Relaxed structures: amorphous SiO2/HfO2 with an oxide layer of 75% Mo and 25% Ac

Each slab has the added oxide between SiO2 below and HfO2 above. Learned potentials melted, quenched and relaxed it. DFT then relaxed only its middle, for up to 12 steps.

A slab (Ac2Hf24Mo6O117Si24), relaxed in r2SCAN:
173
Lattice="10.5 0 0 0 10.5 0 0 0 31" pbc="T T F"
O 3.506 0.895 5.381
O 6.03 0.002 5.508
O 0.724 1.404 5.532
O 8.492 1.073 5.609
O 3.828 8.836 5.82
Si 4.524 10.298 6.044
Si 2.151 1.126 6.264
Si 9.848 1.529 6.389
O 7.426 4.479 6.438
O 1.508 7.546 6.382
Si 7.138 0.727 6.454
O 4.62 3.964 6.494
O 1.972 4.996 6.59
O 9.909 5.659 6.672
O 9.697 3.078 6.795
Si 2.565 8.672 6.865
O 6.497 2.115 7.025
O 1.912 10.171 6.986
Si 6.124 3.7 7.096
Si 8.919 4.444 7.143
Si 0.924 6.165 7.056
O 2.488 2.455 7.16
Si 3.104 3.962 7.161
O 7.571 10.186 7.638
O 4.598 0.019 7.682
O 9.974 0.565 7.702
O 3.237 8.404 8.339
Si 8.942 10.105 8.52
O 6.092 4.233 8.64
O 3.309 4.565 8.626
O 0.801 6.593 8.625
O 8.658 4.427 8.762
O 9.435 8.549 8.754
Si 4.135 9.627 8.967
Si 7.358 3.974 9.619
Si 10.433 7.565 9.581
O 3.117 0.019 9.85
O 5.368 9.169 9.897
O 8.857 0.278 9.977
O 7.404 2.422 10.091
O 3.82 2.545 10.136
Si 3.338 4.093 10.193
O 0.919 8.51 10.466
O 9.615 6.632 10.633
Si 3.004 1.324 10.788
Si 8.61 1.631 10.832
O 9.791 2.709 10.913
O 1.862 4.168 10.9
O 7.129 4.864 10.923
O 1.504 1.724 11.144
O 4.418 4.865 11.148
O 5.783 7.026 11.298
Si 5.819 8.608 11.349
Si 0.715 3.158 11.619
Si 5.828 5.474 11.663
O 7.311 9.111 11.687
Si 0.768 8.675 12.069
O 3.765 0.925 12.175
Si 9.932 6.174 12.162
O 8.23 1.009 12.308
O 10.402 4.645 12.352
O 9.931 9.523 12.407
O 4.773 9.041 12.518
Si 8.378 9.911 12.6
O 0.582 7.198 12.716
O 2.099 9.357 12.655
Si 3.545 10.009 12.881
O 8.593 6.405 13.061
O 6.201 5.263 13.243
O 0.646 2.655 13.29
Si 7.622 5.509 14.004
O 8.009 9.48 14.142
O 8.421 4.047 14.187
Mo 10.216 3.709 14.478
O 3.605 10.349 14.479
O 0.41 5.217 15.021
O 4.504 5.966 15.249
O 2.321 3.234 15.379
O 7.508 6.175 15.467
O 6.304 0.376 15.75
O 9.899 8.246 15.756
Mo 4.618 0.25 15.949
O 9.151 0.601 15.899
Mo 8.591 9.378 15.903
O 10.139 2.818 15.976
O 7.284 8.571 16.802
O 4.111 1.679 16.905
Mo 4.381 5.856 16.916
Mo 2.518 2.88 17.008
O 4.305 9.429 17.006
Ac 0.509 6.503 17.165
O 2.83 6.581 17.334
O 1.464 1.461 17.421
O 4.054 4.043 17.438
Hf 7.364 6.462 17.444
O 6.123 4.893 17.63
Hf 9.924 1.248 17.65
O 5.39 7.172 17.748
O 1.6 4.176 17.893
O 8.975 5.384 17.898
O 9.293 9.759 17.938
O 1.692 9.114 18.065
O 8.637 2.502 18.41
Ac 5.475 9.192 19.177
Hf 5.246 4.057 19.335
O 7.7 7.643 19.291
O 3.367 0.214 19.549
O 0.247 0.334 19.638
O 3.466 2.852 19.593
Hf 9.061 4.086 19.554
O 3.773 5.402 19.719
O 0.3 5.542 19.698
Mo 1.901 9.565 19.688
O 7.379 0.011 19.782
O 0.329 2.971 19.769
O 7.145 4.89 19.9
Hf 9.003 9.289 19.969
Hf 1.945 4.152 20.097
O 3.004 8.214 20.319
O 0.429 8.373 20.281
O 5.718 2.486 20.55
O 5.579 7.717 21.067
Hf 3.669 1.469 21.178
O 8.779 2.596 21.171
Hf 7.231 6.513 21.157
Hf 7.201 1.325 21.26
Hf 0.17 1.595 21.281
Hf 3.919 6.615 21.311
Hf 0.029 6.676 21.325
O 8.816 7.832 21.489
O 1.935 0.144 21.646
O 1.985 2.736 21.618
O 9.072 0.079 21.707
O 5.346 0.241 21.718
O 9.028 5.306 21.652
O 1.966 5.614 21.684
O 5.423 5.283 21.759
O 0.209 1.28 23.367
O 3.704 1.278 23.371
O 7.208 1.279 23.372
O 0.21 6.528 23.363
O 3.696 6.529 23.363
O 7.2 6.528 23.359
O 0.21 4.002 23.565
O 3.707 4.002 23.564
O 7.212 4.003 23.561
O 0.204 9.254 23.558
O 3.703 9.253 23.564
O 7.205 9.252 23.555
Hf 5.457 5.118 23.845
Hf 8.961 5.117 23.848
Hf 1.958 5.12 23.851
Hf 1.953 10.37 23.851
Hf 5.455 10.37 23.855
Hf 8.956 10.37 23.851
Hf 0.203 7.784 24.948
Hf 3.701 7.78 24.948
Hf 7.202 7.783 24.944
Hf 0.21 2.531 24.955
Hf 3.709 2.533 24.954
Hf 7.21 2.535 24.954
O 1.956 1.239 25.326
O 5.458 1.24 25.328
O 8.963 1.24 25.324
O 1.954 6.49 25.325
O 5.451 6.489 25.314
O 8.954 6.492 25.315
O 1.96 3.682 25.381
O 5.461 3.682 25.374
O 8.959 3.683 25.381
O 1.95 8.933 25.378
O 5.455 8.93 25.376
O 8.951 8.932 25.375

A slab (Ac2Hf24Mo6O117Si24), relaxed in r2SCAN:
173
Lattice="10.5 0 0 0 10.5 0 0 0 31" pbc="T T F"
O 4.682 3.587 5.474
O 3.889 1.062 5.558
O 7.399 4.626 5.586
O 5.248 6.187 5.551
O 4.439 8.883 5.648
O 2.062 2.992 5.911
O 0.279 1.008 5.991
Si 5.783 4.693 5.969
Si 3.622 2.554 6.197
O 9.86 3.636 6.162
O 8.658 9.953 6.247
O 9.553 6.292 6.32
Si 5.192 7.603 6.346
Si 4.602 10.347 6.355
O 6.201 0.14 6.523
Si 0.587 2.57 6.483
Si 8.778 4.847 6.486
O 6.732 8.081 6.623
O 0.325 8.695 6.758
Si 10.162 10.208 6.788
Si 7.301 9.563 7.026
Si 10.303 7.266 7.412
O 5.727 4.439 7.562
O 4.367 7.405 7.716
O 3.867 2.398 7.817
O 4.069 10.345 7.901
O 8.222 4.952 8.033
O 1.017 6.368 8.027
O 0.714 2.523 8.098
O 10.142 0.188 8.342
O 7.586 9.566 8.628
Si 6.739 4.906 8.719
O 9.318 7.638 8.656
Si 4.22 1.172 8.843
Si 10.347 1.604 9.109
Si 4.479 6.776 9.19
O 3.244 5.719 9.326
O 5.985 6.192 9.333
O 8.947 2.314 9.447
Si 1.644 5.96 9.474
O 5.6 1.611 9.57
Si 8.482 8.64 9.626
O 6.942 3.931 9.955
O 3.218 0.834 10.074
O 0.97 4.649 10.193
O 4.311 7.867 10.349
O 0.655 1.419 10.478
O 1.353 7.203 10.486
Si 8.175 3.131 10.607
O 9.47 9.517 10.585
O 7.563 7.855 10.727
Si 5.746 2.085 11.154
O 9.132 4.206 11.341
O 7.352 2.082 11.531
Si 3.512 0.497 11.633
Si 0.211 4.443 11.635
O 4.938 3.323 11.754
Si 4.097 8.1 11.93
O 5.058 0.819 11.961
Si 0.842 1.559 12.07
Si 1.338 7.143 12.119
O 3.289 9.481 12.078
Si 9.757 9.492 12.173
Si 7.21 7.914 12.32
O 2.395 1.308 12.5
O 0.626 3.11 12.468
O 0.582 5.75 12.524
O 2.937 7.096 12.556
O 5.606 8.198 12.555
O 0.4 8.399 12.575
O 10.315 0.438 12.693
O 8.33 9.044 12.911
O 7.52 6.567 13.139
Ac 4.615 3.253 14.098
O 7.216 3.815 14.196
O 5.337 5.661 14.538
O 4.862 0.754 14.603
Mo 7.095 5.464 14.69
O 1.187 7.455 15.015
O 2.638 3.512 15.466
O 8.64 6.11 15.504
O 3.91 8.505 15.673
O 9.154 0.74 15.784
Ac 9.256 8.569 15.761
O 2.502 0.426 15.937
Mo 4.084 10.361 15.877
Mo 2.414 7.46 16.242
O 0.215 4.861 16.545
O 6.749 5.174 16.633
O 2.91 5.84 16.605
O 7.066 8.899 16.599
Mo 1.578 3.809 16.866
O 0.752 2.217 16.988
O 8.842 3.073 17.152
O 4.907 2.99 17.336
O 4.937 0.371 17.379
Mo 9.48 1.404 17.36
Hf 8.827 5.189 17.574
O 1.593 8.175 17.59
O 10.015 9.869 17.673
O 9.364 7.106 17.903
Hf 5.59 4.796 18.247
Hf 6.669 9.803 18.218
O 7.822 1.032 18.354
O 2.176 4.166 18.5
Mo 4.418 2.078 18.881
O 2.796 1.437 19
O 7.359 4.937 19.085
Hf 10.322 8.429 19.098
O 4.747 6.249 19.157
O 10.21 1.356 19.257
O 9.844 4.633 19.32
O 5.279 9.005 19.291
O 8.259 9.303 19.628
O 5.488 0.986 19.773
O 4.705 3.571 19.803
O 1.177 6.824 19.809
O 1.313 9.432 20.157
Hf 8.518 1.016 20.384
Hf 1.114 4.778 20.404
Hf 1.371 0.988 20.7
O 7.952 2.753 20.874
O 1.443 2.915 20.858
Hf 8.336 4.612 20.95
Hf 4.789 6.468 21.09
Hf 4.891 9.765 21.085
O 9.869 7.979 21.163
O 3.595 8.178 21.273
Hf 1.625 7.852 21.422
O 6.159 7.974 21.458
Hf 8.007 8.584 21.52
O 3.184 0.388 21.59
O 10.044 0.505 21.64
O 6.624 5.517 21.616
O 2.863 5.773 21.575
O 6.936 10.486 21.579
O 10.117 5.32 21.701
O 1.362 4.213 23.29
O 4.861 4.212 23.289
O 8.356 4.214 23.292
O 1.372 9.463 23.286
O 4.873 9.462 23.29
O 8.367 9.464 23.287
O 1.364 1.492 23.48
O 4.866 1.491 23.487
O 8.365 1.495 23.483
O 1.366 6.741 23.484
O 4.868 6.742 23.486
O 8.367 6.742 23.485
Hf 3.115 0.378 23.77
Hf 6.616 0.378 23.773
Hf 10.114 0.379 23.765
Hf 3.116 5.628 23.77
Hf 6.615 5.627 23.774
Hf 10.115 5.628 23.772
Hf 1.362 2.963 24.873
Hf 4.862 2.966 24.875
Hf 8.362 2.964 24.877
Hf 1.369 8.216 24.872
Hf 4.87 8.215 24.876
Hf 8.369 8.215 24.873
O 3.111 4.263 25.247
O 10.107 4.26 25.246
O 3.12 9.514 25.247
O 6.621 9.511 25.249
O 10.118 9.511 25.239
O 3.11 1.82 25.295
O 6.614 1.817 25.301
O 10.114 1.817 25.297
O 6.605 4.26 25.25
O 3.117 7.072 25.295
O 6.619 7.068 25.301
O 10.119 7.069 25.3

A slab (Ac2Hf24Mo6O117Si24), relaxed in r2SCAN:
173
Lattice="10.5 0 0 0 10.5 0 0 0 31" pbc="T T F"
O 6.951 3.549 5.442
O 6.337 0.711 5.512
O 4.456 2.57 5.813
O 8.089 6.135 5.768
O 9.718 8.455 5.825
Si 6.037 2.273 5.954
O 7.079 8.586 5.994
O 1.895 8.942 5.976
O 0.237 0.528 6.119
O 2.039 2.406 6.449
Si 7.242 4.876 6.415
Si 8.378 7.651 6.36
Si 0.393 9.435 6.418
Si 6.135 9.835 6.433
O 3.613 6.975 6.504
O 4.548 9.423 6.484
O 5.799 5.492 6.808
Si 3.227 8.515 6.831
O 9.952 2.892 6.94
Si 0.662 1.818 7.025
Si 3.451 2.865 7.068
O 3.433 4.455 7.35
Si 4.321 5.8 7.374
O 6.229 2.314 7.551
O 8.01 4.345 7.759
O 8.595 7.397 7.947
O 6.647 10.227 7.931
O 0.296 9.447 8.031
Si 8.977 3.139 8.223
O 2.76 8.645 8.405
O 3.767 2.085 8.486
Si 6.831 1.205 8.552
O 0.946 1.65 8.636
O 8.358 1.677 8.654
O 4.397 6.359 8.871
Si 1.286 8.733 9.093
O 0.512 7.299 9.269
Si 9.364 7.37 9.342
O 9.83 3.477 9.558
O 5.948 1.254 9.875
Si 4.425 1.819 9.96
Si 0.626 2.567 9.956
O 8.902 8.706 10.144
O 8.863 6.09 10.186
O 1.731 3.66 10.408
Si 4.34 6.409 10.471
O 1.289 9.52 10.486
O 3.606 0.683 10.774
O 4.751 7.936 10.909
O 4.641 3.067 11.006
O 5.637 5.542 10.972
O 2.901 5.912 11.078
O 0.425 1.507 11.16
Si 1.792 4.782 11.624
Si 0.742 10.498 11.661
Si 9.218 5.932 11.763
Si 8.714 8.837 11.753
O 0.215 5.322 11.886
O 7.112 9.113 11.996
Si 5.611 8.47 12.195
O 9.807 9.951 12.228
Si 3.6 0.349 12.378
O 7.878 5.203 12.429
Si 6.289 5.593 12.444
O 9.175 7.425 12.419
Si 5.164 2.842 12.535
O 2.02 0.069 12.713
O 6.677 2.246 12.714
O 4.62 9.633 12.791
O 2.229 4.126 12.998
O 5.905 7.069 13.048
O 4.143 1.709 13.146
O 5.406 4.379 13.249
O 9.284 2.634 14.31
Mo 7.632 2.071 14.362
O 7.611 0.449 14.818
O 0.081 10.412 14.797
Ac 1.331 3.399 15.074
O 1.592 7.837 15.172
O 3.547 5.999 15.329
O 7.057 5.981 15.384
O 9.377 7.926 15.382
O 6.569 2.968 15.501
Hf 5.066 4.721 15.547
O 9.909 5.23 15.601
O 3.865 3.193 15.673
Mo 0.433 9.22 15.929
Mo 8.678 6.392 16.04
Mo 2.329 6.815 16.556
O 1.908 10.023 16.711
O 1.889 5.023 17.005
O 1.489 2.279 17.356
O 3.594 7.671 17.374
O 8.885 1.931 17.478
O 7.907 4.496 17.467
O 5.263 4.65 17.483
O 9.993 9.693 17.455
Ac 4.861 2.005 17.648
O 0.917 7.434 17.606
O 8.682 6.978 17.735
O 5.165 9.905 17.875
Hf 1.326 0.555 18.37
Mo 8.624 3.257 18.513
Hf 1.746 3.911 18.717
O 5.765 7.259 18.68
O 10.223 4.012 18.802
Hf 9.832 8.208 19.007
Mo 4.655 8.643 18.954
O 3.134 0.621 19.084
Hf 6.336 5.312 19.055
O 6.797 3.115 19.342
O 3.538 3.167 19.273
O 2.994 8.495 19.699
O 8.198 8.968 19.735
O 2.188 5.519 19.763
O 0.559 9.732 19.829
O 8.175 5.479 19.871
O 1.212 2.098 20.096
O 8.935 2.119 20.326
O 5.158 5.344 20.6
O 5.375 9.111 20.566
O 5.247 1.55 20.845
Hf 3.321 1.789 20.829
O 10.474 7.32 20.764
Hf 7.06 2.201 21.291
Hf 3.346 5.43 21.276
Hf 1.68 8.817 21.261
Hf 7.176 9.02 21.365
Hf 9.209 5.724 21.451
Hf 10.469 2.37 21.608
O 0.054 4.212 21.601
O 2.456 0.156 21.848
O 7.776 0.349 21.924
O 2.882 3.576 21.91
O 7.894 3.867 22.002
O 2.733 7.246 21.961
O 7.932 7.272 21.977
O 1.233 2.031 23.55
O 6.482 2.032 23.557
O 1.233 5.532 23.552
O 6.483 5.531 23.558
O 1.234 9.031 23.553
O 6.484 9.031 23.557
O 3.762 9.027 23.749
O 3.761 2.026 23.753
O 9.009 2.027 23.753
O 3.761 5.527 23.751
O 9.009 5.527 23.752
O 9.011 9.026 23.753
Hf 2.649 0.276 24.036
Hf 7.898 0.275 24.042
Hf 2.648 3.777 24.035
Hf 7.897 3.777 24.041
Hf 2.648 7.276 24.035
Hf 7.897 7.277 24.041
Hf 5.234 2.025 25.142
Hf 10.486 2.026 25.136
Hf 5.233 5.526 25.141
Hf 10.485 5.526 25.137
Hf 5.233 9.025 25.14
Hf 10.486 9.025 25.139
O 1.28 0.28 25.509
O 6.529 0.278 25.514
O 1.28 3.778 25.508
O 6.529 3.778 25.515
O 1.281 7.279 25.51
O 6.529 7.279 25.515
O 4.089 0.276 25.564
O 9.341 0.276 25.565
O 4.088 3.777 25.563
O 9.34 3.777 25.563
O 4.088 7.276 25.562
O 9.34 7.276 25.566

A slab (Ac2Hf24Mo6O117Si24), relaxed in r2SCAN:
173
Lattice="10.5 0 0 0 10.5 0 0 0 30" pbc="T T F"
O 7.549 8.555 5.011
O 10.416 8.448 5.147
O 9.002 6.321 5.192
O 5.518 10.246 5.355
O 6.22 2.295 5.542
Si 8.935 7.883 5.552
O 3.552 1.296 5.652
O 8.865 1.651 5.735
O 2.024 6.709 5.804
O 2.268 9.375 5.764
O 0.997 1.225 5.881
Si 5.123 1.172 6.032
O 8.237 4.099 6.002
O 0.493 4.634 5.95
Si 1.264 8.144 6.051
Si 6.49 9.203 6.089
Si 9.44 5.14 6.22
Si 2.34 0.419 6.286
Si 7.66 2.62 6.254
Si 10.136 1.412 6.705
Si 1.809 5.321 6.671
O 5.609 8.139 6.945
O 3.163 4.462 6.973
O 7.305 10.165 7.138
O 8.773 8.165 7.16
O 9.89 0.076 7.584
O 0.75 8.021 7.6
O 5.156 1.197 7.67
O 10.246 2.674 7.734
O 9.471 5.821 7.698
O 2.434 0.303 7.896
O 7.465 2.416 7.858
Si 8.641 9.618 7.862
O 1.423 5.681 8.224
O 5.323 3.706 8.37
Si 4.047 4.688 8.365
O 4.529 6.225 8.376
Si 0.167 6.698 8.396
Si 5.025 7.752 8.421
Si 6.013 2.256 8.567
O 3.753 8.69 8.837
Si 2.801 9.954 9.239
Si 10.204 2.76 9.336
O 8.412 9.381 9.439
O 6.224 7.837 9.508
O 9.489 4.16 9.733
O 3.234 4.51 9.758
O 1.234 2.805 9.928
O 10.393 7.044 9.915
O 6.177 2.002 10.132
O 1.592 9.464 10.143
O 9.443 1.613 10.213
O 3.717 0.374 10.253
Si 7.211 8.792 10.348
Si 2.049 3.973 10.671
O 6.34 10.024 10.88
Si 9.781 4.684 11.226
O 0.919 5.028 11.294
Si 6.315 1.03 11.41
Ac 1.314 7.785 11.692
O 7.774 8.103 11.678
Si 9.191 1.849 11.813
O 8.761 5.746 11.78
Si 3.653 0.283 11.866
O 2.829 3.541 12.034
O 7.684 1.416 12.194
O 9.543 3.386 12.188
O 2.351 1.13 12.335
O 5.006 1.081 12.377
O 10.268 1.048 12.725
Si 8.433 7.038 12.671
O 3.472 9.377 12.657
O 2.883 5.928 13.27
O 9.807 7.603 13.289
Si 1.201 1.387 13.381
Mo 2.993 4.27 13.727
O 7.373 6.613 13.837
O 4.598 3.901 13.99
O 1.472 2.837 14.213
O 1.453 8.087 14.491
O 1.316 0.457 14.7
O 0.223 5.578 15.029
O 5.837 8.569 15.017
Ac 3.343 9.398 15.091
Mo 0.067 7.232 15.335
Mo 6.832 7.259 15.541
O 8.774 7.609 15.708
O 3.011 4.919 15.78
O 3.492 1.433 15.934
O 9.717 2.057 15.925
O 5.667 5.828 15.905
Mo 0.874 1.909 16.106
O 3.727 7.348 16.77
Mo 4.042 5.669 16.982
O 0.77 7.444 17.017
O 1.378 3.322 17.105
O 4.934 3.604 17.127
O 1.115 0.53 17.214
O 5.736 0.723 17.307
Mo 4.434 1.923 17.341
O 6.855 7.579 17.291
O 2.827 5.412 18.48
O 3.063 1.739 18.625
O 5.28 5.717 18.794
O 2.565 9.151 18.895
O 7.867 2.213 18.982
O 0.209 5.634 19.031
O 7.817 9.237 19.048
Hf 1.298 3.955 19.129
O 7.819 5.616 19.055
Hf 1.228 7.53 19.057
O 5.341 9.149 19.139
O 0.051 9.193 19.053
O 0.321 2.154 19.195
O 5.404 2.234 19.244
Hf 1.346 0.298 19.275
Hf 6.696 7.477 19.314
Hf 6.65 0.39 19.357
Hf 6.76 3.905 19.424
Hf 4.009 5.619 20.444
Hf 9.271 2.159 20.536
O 2.843 3.815 20.474
Hf 9.27 5.676 20.535
O 2.797 7.235 20.457
Hf 3.915 9.068 20.485
Hf 3.957 2.062 20.611
Hf 9.197 9.188 20.561
O 2.803 0.391 20.763
O 8.085 0.467 20.823
O 8.102 7.42 20.793
O 8.117 3.896 20.875
O 0.12 7.419 20.905
O 0.102 0.375 20.986
O 5.355 0.405 20.995
O 0.13 3.954 20.952
O 5.399 4.035 20.983
O 5.32 7.302 20.951
O 9.46 2.162 22.642
O 9.46 5.654 22.642
O 4.213 9.155 22.65
O 9.463 9.154 22.642
O 4.208 2.159 22.652
O 4.209 5.656 22.651
O 1.488 2.15 22.844
O 6.735 2.154 22.847
O 1.488 5.65 22.846
O 6.737 5.653 22.847
O 1.49 9.151 22.841
O 6.738 9.153 22.843
Hf 0.378 0.4 23.126
Hf 5.625 0.403 23.135
Hf 0.374 3.901 23.129
Hf 5.623 3.904 23.137
Hf 0.377 7.399 23.126
Hf 5.626 7.404 23.135
Hf 2.958 2.149 24.236
Hf 8.213 2.154 24.229
Hf 2.96 5.649 24.236
Hf 8.214 5.652 24.23
Hf 2.96 9.149 24.233
Hf 8.214 9.152 24.227
O 4.256 0.403 24.607
O 9.508 0.406 24.596
O 4.253 3.904 24.61
O 9.506 3.906 24.603
O 4.255 7.402 24.607
O 9.508 7.402 24.598
O 1.813 0.398 24.657
O 7.068 0.402 24.657
O 1.812 3.898 24.659
O 7.066 3.903 24.66
O 1.813 7.402 24.657
O 7.067 7.405 24.658

A slab (Ac2Hf24Mo6O117Si24), relaxed in r2SCAN:
173
Lattice="10.5 0 0 0 10.5 0 0 0 31" pbc="T T F"
O 5.884 4.93 5.47
O 6.747 2.186 5.556
O 7.482 9.965 5.622
O 4.007 6.961 5.754
O 6.456 7.503 5.768
O 4.28 2.982 5.919
O 2.395 1.121 6.038
O 2.08 8.963 5.962
Si 5.82 3.424 6.125
O 1.711 3.65 6.122
O 1.597 6.34 6.091
Si 5.43 6.338 6.197
Si 7.099 0.85 6.422
Si 2.645 7.499 6.444
Si 7.484 8.54 6.434
O 9.919 5.189 6.541
O 8.898 7.745 6.48
Si 2.865 2.581 6.559
Si 1.023 4.974 6.733
Si 1.762 10.338 6.793
O 0.201 0.15 7.122
O 5.765 0.5 7.322
O 8.332 1.097 7.442
Si 9.241 6.435 7.371
O 6.34 3.605 7.666
O 5.428 6.012 7.812
O 2.886 7.628 8.048
O 7.07 8.876 7.982
O 7.943 5.783 8.062
O 3.097 2.569 8.158
O 2.472 10.2 8.236
Si 9.657 0.679 8.252
O 1.308 4.886 8.335
Si 6.574 5.019 8.449
O 10.321 6.966 8.492
Si 6.027 9.979 8.572
O 10.076 2.051 9.047
Si 3.154 8.936 8.97
O 4.735 9.194 9.1
O 9.427 9.98 9.308
Si 0.553 5.846 9.409
O 6.755 0.271 9.726
Si 3.28 2.355 9.783
O 6.388 5.168 10.06
O 1.598 6.599 10.342
O 1.818 2.729 10.379
O 4.519 3.287 10.362
O 9.94 5.16 10.358
O 3.657 0.912 10.506
Si 0.334 2.109 10.521
O 2.541 8.889 10.466
Si 9.733 9.964 10.9
O 0.353 0.61 11.14
Si 1.458 7.957 11.197
Si 6.91 0.45 11.306
O 10.457 8.57 11.289
O 6.811 2.069 11.473
O 7.651 7.097 11.546
O 10.009 2.957 11.605
Si 5.452 2.953 11.694
Mo 6.354 6.066 11.698
O 8.346 10.29 11.712
Si 10.053 4.548 11.88
O 4.855 7.103 11.875
O 5.6 10.306 12.025
Si 4.128 0.578 12.075
O 1.084 4.95 12.346
O 6.024 4.27 12.457
O 4.491 2.078 12.668
O 1.853 7.515 12.704
O 8.909 4.974 12.906
O 3.142 10.292 13.043
Si 1.87 5.991 13.269
O 3.449 5.731 13.601
Si 4.595 6.914 13.585
O 6.116 6.337 13.753
O 1.176 3.208 14.433
O 4.245 8.144 14.51
O 1.072 5.926 14.691
O 8.71 2.06 14.834
Ac 7.603 4.569 14.869
Hf 2.944 9.665 14.96
O 1.181 8.682 15.139
O 2.84 1.031 15.563
Mo 0.93 4.245 15.73
O 9.229 7.059 15.783
O 8.899 10.101 16.138
O 9.748 4.071 16.216
Mo 0.338 7.49 16.237
Mo 9.221 1.295 16.297
O 6.252 2.776 16.304
O 6.067 0.058 16.561
O 6.407 6.074 16.634
O 0.419 1.412 16.813
O 2.018 3.577 17.013
O 1.186 6.039 17.041
O 3.029 9.616 17.135
Hf 2.416 1.181 17.456
Mo 6.017 1.496 17.468
O 0.103 8.436 17.67
O 8.182 1.785 17.758
O 3.955 5.378 17.85
O 4.326 1.712 18.011
Mo 5.612 6.01 18.181
Ac 8.19 8.908 18.333
O 4.8 7.713 18.419
Hf 2.078 5.118 18.683
O 6.174 4.379 18.863
Hf 3.161 8.772 19.001
O 1.884 0.102 19.19
O 6.622 0.591 19.244
O 7.051 6.891 19.284
O 2.089 3.284 19.501
O 0.241 5.277 19.524
O 2.155 7.086 19.499
O 9.526 10.469 19.673
Hf 8.42 1.647 19.98
O 8.347 3.625 20.116
O 9.439 7.839 20.216
O 4.198 9.631 20.405
O 4.378 4.718 20.676
Hf 6.131 3.764 20.832
Hf 0.748 0.243 20.866
O 10.074 1.992 21.036
O 4.706 2.087 20.969
Hf 0.593 6.975 20.968
Hf 5.622 0.188 21.108
Hf 10.165 4.073 21.06
Hf 7.819 7.073 21.129
Hf 3.094 3.325 21.178
O 7.114 1.777 21.535
O 1.356 8.867 21.463
O 6.991 8.969 21.484
O 1.645 5.116 21.596
O 6.872 5.38 21.648
O 1.972 1.683 21.665
O 9.42 5.765 21.675
O 0.385 0.122 23.216
O 5.636 0.12 23.218
O 0.381 3.61 23.226
O 5.632 3.609 23.22
O 0.383 7.108 23.215
O 5.634 7.11 23.213
O 2.91 0.113 23.407
O 8.16 0.116 23.414
O 2.906 3.608 23.42
O 8.157 3.613 23.423
O 2.906 7.106 23.404
O 8.157 7.114 23.411
Hf 1.79 1.86 23.706
Hf 7.042 1.863 23.708
Hf 1.789 5.357 23.705
Hf 7.042 5.362 23.702
Hf 1.794 8.86 23.693
Hf 7.044 8.864 23.701
Hf 4.376 0.109 24.797
Hf 9.629 0.113 24.801
Hf 4.377 3.607 24.803
Hf 9.625 3.612 24.809
Hf 4.374 7.107 24.792
Hf 9.626 7.113 24.798
O 0.418 1.859 25.18
O 3.226 1.855 25.232
O 5.666 1.861 25.177
O 8.478 1.862 25.236
O 0.416 5.364 25.177
O 3.227 5.362 25.229
O 5.665 5.361 25.169
O 8.476 5.367 25.231
O 0.417 8.864 25.16
O 3.227 8.857 25.218
O 5.665 8.861 25.165
O 8.478 8.863 25.229
